Relaxed point defects in SiFe8Co2 (R-3m)

Each is one defect in a periodic cell, named by the atoms that it adds and removes. Nearby atoms may have rearranged, and its site needn't be the most stable one. Unless it was free, the lattice is the bulk crystal's, which may come from another functional.

One Fe vacancy (Co14Fe55Si7, net moment 163.4 μB), relaxed in r2SCAN:
76
Lattice="7.96 6.8935 0 -17.9099 -3.4468 0 -29.8499 -5.7446 9.0782" pbc="T T T"
Si -7.936 -0.015 0.03
Si -4.005 -0.013 0.03
Si 1.991 3.475 0.03
Co -13.931 -1.145 0.814
Co -9.945 -1.15 0.814
Co -11.946 2.298 0.816
Co -7.957 2.292 0.816
Co -3.983 2.294 0.814
Co 0.003 2.303 0.816
Fe -19.891 -2.29 1.602
Fe -15.917 -2.31 1.602
Fe -11.94 -2.298 1.598
Fe -5.969 1.061 1.553
Fe -14.007 1.192 1.553
Fe -9.962 1.153 1.602
Fe 0.075 4.641 1.553
Fe -21.896 -3.451 2.484
Fe -17.91 -3.447 2.477
Fe -19.876 0.017 2.459
Fe -15.92 0.008 2.484
Fe -11.966 0.012 2.459
Fe -7.953 -0.004 2.484
Fe -5.968 3.418 2.459
Co -23.88 -4.596 3.25
Fe -13.934 -1.156 3.273
Fe -21.882 -1.149 3.273
Fe -17.907 -1.145 3.281
Fe -9.954 -1.142 3.273
Fe -11.945 2.299 3.281
Fe -7.958 2.293 3.281
Fe -29.85 -5.745 4.106
Fe -23.875 -2.319 4.091
Fe -19.892 -2.296 4.114
Fe -15.923 -2.306 4.114
Fe -17.894 1.163 4.091
Fe -13.951 1.156 4.091
Fe -9.956 1.155 4.114
Fe -29.858 -3.444 4.959
Fe -25.878 -3.437 4.958
Fe -21.877 -3.444 4.958
Fe -17.91 -3.447 5.004
Fe -23.879 -0.009 4.959
Fe -19.893 0.005 4.959
Fe -15.924 -0.012 4.958
Fe -31.85 -4.603 5.792
Fe -27.861 -4.583 5.792
Fe -23.88 -4.596 5.763
Fe -25.867 -1.152 5.796
Fe -21.879 -1.155 5.792
Fe -29.854 -1.149 5.796
Fe -17.908 -1.145 5.796
Fe -33.851 -5.761 6.634
Fe -29.85 -5.745 6.596
Fe -31.847 -2.301 6.59
Fe -27.864 -2.272 6.634
Fe -23.873 -2.303 6.59
Fe -19.875 -2.308 6.634
Fe -17.909 1.157 6.59
Fe -39.804 -6.896 7.466
Fe -29.86 -3.453 7.468
Fe -33.83 -3.442 7.466
Fe -25.865 -3.449 7.466
Fe -23.87 -0.006 7.468
Fe -19.9 0.012 7.468
Fe -35.82 -6.894 7.636
Co -41.79 -8.042 8.25
Co -35.82 -4.564 8.246
Co -29.877 -1.165 8.246
Co -25.842 -1.164 8.246
Co -39.783 -4.602 8.259
Co -31.853 -4.607 8.259
Co -27.863 -4.578 8.259
Si -41.782 -5.748 9.063
Si -29.85 -5.745 9.072
Si -35.821 -2.289 9.063
Si -31.847 -2.303 9.063

One Co vacancy (Co13Fe56Si7, net moment 163.7 μB), relaxed in r2SCAN:
76
Lattice="7.96 6.8935 0 -17.9099 -3.4468 0 -29.8499 -5.7446 9.0782" pbc="T T T"
Si -7.933 -0.017 0.035
Si -4.008 -0.014 0.035
Si 1.991 3.478 0.035
Co -9.947 -1.151 0.817
Co -13.929 -1.145 0.817
Co -11.947 2.299 0.818
Co -7.957 2.291 0.818
Co -3.984 2.296 0.817
Co 0.004 2.303 0.818
Fe -19.889 -2.287 1.602
Fe -15.916 -2.313 1.602
Fe -11.94 -2.298 1.602
Fe -5.969 1.053 1.564
Fe -14.013 1.196 1.564
Fe -9.965 1.153 1.602
Fe 0.082 4.645 1.564
Fe -21.867 -3.434 2.476
Fe -17.91 -3.447 2.481
Fe -19.876 0.016 2.464
Fe -15.92 -0.026 2.476
Fe -11.966 0.012 2.464
Fe -7.983 0.013 2.476
Fe -5.967 3.418 2.464
Fe -23.88 -4.596 3.211
Fe -13.933 -1.159 3.278
Fe -21.879 -1.146 3.278
Fe -17.908 -1.149 3.284
Fe -9.958 -1.141 3.278
Fe -11.941 2.299 3.284
Fe -7.961 2.296 3.284
Fe -29.85 -5.745 4.11
Fe -23.874 -2.305 4.093
Fe -19.889 -2.295 4.117
Fe -15.923 -2.309 4.117
Fe -13.939 1.148 4.093
Fe -17.906 1.157 4.093
Fe -9.958 1.157 4.117
Fe -29.859 -3.443 4.966
Fe -25.869 -3.442 4.957
Fe -21.886 -3.45 4.957
Fe -17.91 -3.447 5.009
Fe -23.878 -0.01 4.966
Fe -19.892 0.006 4.966
Fe -15.924 -0.002 4.957
Fe -31.851 -4.605 5.796
Fe -27.862 -4.582 5.796
Fe -23.88 -4.596 5.78
Fe -25.868 -1.152 5.801
Fe -21.877 -1.154 5.796
Fe -29.853 -1.149 5.801
Fe -17.908 -1.146 5.801
Fe -33.851 -5.76 6.639
Fe -29.85 -5.745 6.603
Fe -31.845 -2.304 6.597
Fe -27.863 -2.272 6.639
Fe -23.872 -2.3 6.597
Fe -19.876 -2.308 6.639
Fe -17.912 1.157 6.597
Fe -39.803 -6.897 7.468
Fe -29.86 -3.453 7.474
Fe -33.831 -3.442 7.468
Fe -25.866 -3.448 7.468
Fe -23.869 -0.005 7.474
Fe -19.901 0.012 7.474
Fe -35.82 -6.894 7.642
Co -41.79 -8.042 8.252
Co -39.784 -4.603 8.26
Co -35.821 -4.564 8.25
Co -31.854 -4.606 8.26
Co -27.862 -4.578 8.26
Co -29.877 -1.166 8.25
Co -25.842 -1.164 8.25
Si -41.783 -5.747 9.071
Si -29.85 -5.745 9.077
Si -35.821 -2.29 9.071
Si -31.846 -2.303 9.071

One Si vacancy (Co14Fe56Si6, net moment 166.4 μB), relaxed in r2SCAN:
76
Lattice="7.96 6.8935 0 -17.9099 -3.4468 0 -29.8499 -5.7446 9.0782" pbc="T T T"
Si -11.941 -0.004 0.004
Si -5.967 3.451 0.004
Si -1.996 3.45 0.004
Co -9.949 -1.156 0.813
Co -13.926 -1.142 0.813
Co -5.972 -1.148 0.805
Co -11.943 2.306 0.803
Co -7.967 2.295 0.803
Co -3.99 2.301 0.813
Co 0.005 2.296 0.803
Fe -19.908 -2.288 1.602
Fe -15.911 -2.295 1.602
Fe -11.942 -2.297 1.61
Fe -9.956 1.141 1.602
Fe -5.975 1.15 1.597
Fe -13.93 1.153 1.597
Fe 0 4.594 1.597
Fe -21.897 -3.436 2.466
Fe -17.912 -3.446 2.454
Fe -19.906 0.006 2.467
Fe -15.911 0.001 2.466
Fe -11.944 -0.005 2.467
Fe -7.968 -0.008 2.466
Fe -5.965 3.449 2.467
Fe -23.882 -4.594 3.277
Fe -13.921 -1.151 3.293
Fe -9.96 -1.156 3.293
Fe -21.894 -1.137 3.293
Fe -17.905 -1.146 3.264
Fe -11.946 2.304 3.264
Fe -7.964 2.292 3.264
Fe -23.885 -2.302 4.108
Fe -19.906 -2.297 4.109
Fe -15.919 -2.293 4.109
Fe -17.905 1.15 4.108
Fe -9.95 1.147 4.109
Fe -13.935 1.156 4.108
Fe -29.851 -5.743 4.195
Fe -29.853 -3.405 4.931
Fe -17.912 -3.446 4.945
Fe -23.915 -0.021 4.931
Fe -19.866 -0.017 4.931
Fe -25.885 -3.457 4.97
Fe -21.894 -3.428 4.97
Fe -15.905 -0.005 4.97
Fe -31.746 -4.651 5.833
Fe -27.958 -4.648 5.833
Fe -23.882 -4.594 5.795
Fe -25.875 -1.153 5.789
Fe -29.854 -1.142 5.789
Fe -17.905 -1.148 5.789
Fe -21.89 -1.037 5.833
Fe -33.82 -5.739 6.595
Fe -31.841 -2.312 6.598
Fe -27.864 -2.308 6.595
Fe -23.868 -2.288 6.598
Fe -19.911 -2.289 6.595
Fe -17.925 1.157 6.598
Fe -29.851 -3.503 7.432
Fe -23.832 0.03 7.432
Fe -19.951 0.03 7.432
Fe -39.799 -6.908 7.465
Fe -35.821 -6.892 7.458
Fe -33.846 -3.44 7.465
Fe -25.86 -3.435 7.465
Co -35.845 -4.586 8.248
Co -29.848 -1.172 8.248
Co -25.852 -1.132 8.248
Co -41.791 -8.041 8.263
Co -39.802 -4.625 8.267
Co -31.868 -4.579 8.267
Co -27.835 -4.579 8.267
Fe -29.851 -5.743 8.978
Si -37.811 -5.763 9.064
Si -33.849 -5.734 9.064
Si -27.845 -2.286 9.064
